Relaxed structures from a DFT study of a single Co adatom on graphene

They can include metastable forms and reference structures, such as a clean host or a free molecule. Learned potentials proposed many of the starting structures, and made any amorphous part.

A clean slab (C50), relaxed in r2SCAN+rVV10:
50
Lattice="12.2745 0 0 6.1372 10.63 0 0 0 15.5" pbc="T T F"
C 0 0 2
C 2.455 0 2
C 4.91 0 2
C 7.365 0 2
C 9.82 0 2
C 1.227 0.709 2
C 3.682 0.709 2
C 6.137 0.709 2
C 8.592 0.709 2
C 11.047 0.709 2
C 1.227 2.126 2
C 3.682 2.126 2
C 6.137 2.126 2
C 8.592 2.126 2
C 11.047 2.126 2
C 2.455 2.835 2
C 4.91 2.835 2
C 7.365 2.835 2
C 9.82 2.835 2
C 12.274 2.835 2
C 2.455 4.252 2
C 4.91 4.252 2
C 7.365 4.252 2
C 9.82 4.252 2
C 12.274 4.252 2
C 3.682 4.961 2
C 6.137 4.961 2
C 8.592 4.961 2
C 11.047 4.961 2
C 13.502 4.961 2
C 3.682 6.378 2
C 6.137 6.378 2
C 8.592 6.378 2
C 11.047 6.378 2
C 13.502 6.378 2
C 4.91 7.087 2
C 7.365 7.087 2
C 9.82 7.087 2
C 12.275 7.087 2
C 14.729 7.087 2
C 4.91 8.504 2
C 7.365 8.504 2
C 9.82 8.504 2
C 12.274 8.504 2
C 14.729 8.504 2
C 6.137 9.213 2
C 8.592 9.213 2
C 11.047 9.213 2
C 13.502 9.213 2
C 15.957 9.213 2

A clean slab (C50), relaxed in rev-vdW-DF2:
50
Lattice="12.3195 0 0 6.1598 10.669 0 0 0 15.5569" pbc="T T F"
C 0 0 2.007
C 2.464 0 2.007
C 4.928 0 2.007
C 7.392 0 2.007
C 9.856 0 2.007
C 1.232 0.711 2.007
C 3.696 0.711 2.007
C 6.16 0.711 2.007
C 8.624 0.711 2.007
C 11.088 0.711 2.007
C 1.232 2.134 2.007
C 3.696 2.134 2.007
C 6.16 2.134 2.007
C 8.624 2.134 2.007
C 11.088 2.134 2.007
C 2.464 2.845 2.007
C 4.928 2.845 2.007
C 7.392 2.845 2.007
C 9.856 2.845 2.007
C 12.319 2.845 2.007
C 2.464 4.268 2.007
C 4.928 4.268 2.007
C 7.392 4.268 2.007
C 9.856 4.268 2.007
C 12.319 4.268 2.007
C 3.696 4.979 2.007
C 6.16 4.979 2.007
C 8.624 4.979 2.007
C 11.088 4.979 2.007
C 13.552 4.979 2.007
C 3.696 6.402 2.007
C 6.16 6.402 2.007
C 8.624 6.402 2.007
C 11.088 6.402 2.007
C 13.552 6.402 2.007
C 4.928 7.113 2.007
C 7.392 7.113 2.007
C 9.856 7.113 2.007
C 12.319 7.113 2.007
C 14.783 7.113 2.007
C 4.928 8.535 2.007
C 7.392 8.535 2.007
C 9.856 8.535 2.007
C 12.319 8.535 2.007
C 14.783 8.535 2.007
C 6.16 9.247 2.007
C 8.624 9.247 2.007
C 11.088 9.247 2.007
C 13.552 9.247 2.007
C 16.015 9.247 2.007

A clean slab (C50), relaxed in PBEsol:
50
Lattice="12.294 0 0 6.147 10.6469 0 0 0 15.5246" pbc="T T F"
C 0 0 2.003
C 2.459 0 2.003
C 4.918 0 2.003
C 7.376 0 2.003
C 9.835 0 2.003
C 1.229 0.71 2.003
C 3.688 0.71 2.003
C 6.147 0.71 2.003
C 8.606 0.71 2.003
C 11.065 0.71 2.003
C 1.229 2.129 2.003
C 3.688 2.129 2.003
C 6.147 2.129 2.003
C 8.606 2.129 2.003
C 11.065 2.129 2.003
C 2.459 2.839 2.003
C 4.918 2.839 2.003
C 7.376 2.839 2.003
C 9.835 2.839 2.003
C 12.294 2.839 2.003
C 2.459 4.259 2.003
C 4.918 4.259 2.003
C 7.376 4.259 2.003
C 9.835 4.259 2.003
C 12.294 4.259 2.003
C 3.688 4.969 2.003
C 6.147 4.969 2.003
C 8.606 4.969 2.003
C 11.065 4.969 2.003
C 13.523 4.969 2.003
C 3.688 6.388 2.003
C 6.147 6.388 2.003
C 8.606 6.388 2.003
C 11.065 6.388 2.003
C 13.523 6.388 2.003
C 4.918 7.098 2.003
C 7.376 7.098 2.003
C 9.835 7.098 2.003
C 12.294 7.098 2.003
C 14.753 7.098 2.003
C 4.918 8.518 2.003
C 7.376 8.518 2.003
C 9.835 8.518 2.003
C 12.294 8.518 2.003
C 14.753 8.518 2.003
C 6.147 9.227 2.003
C 8.606 9.227 2.003
C 11.065 9.227 2.003
C 13.523 9.227 2.003
C 15.982 9.227 2.003
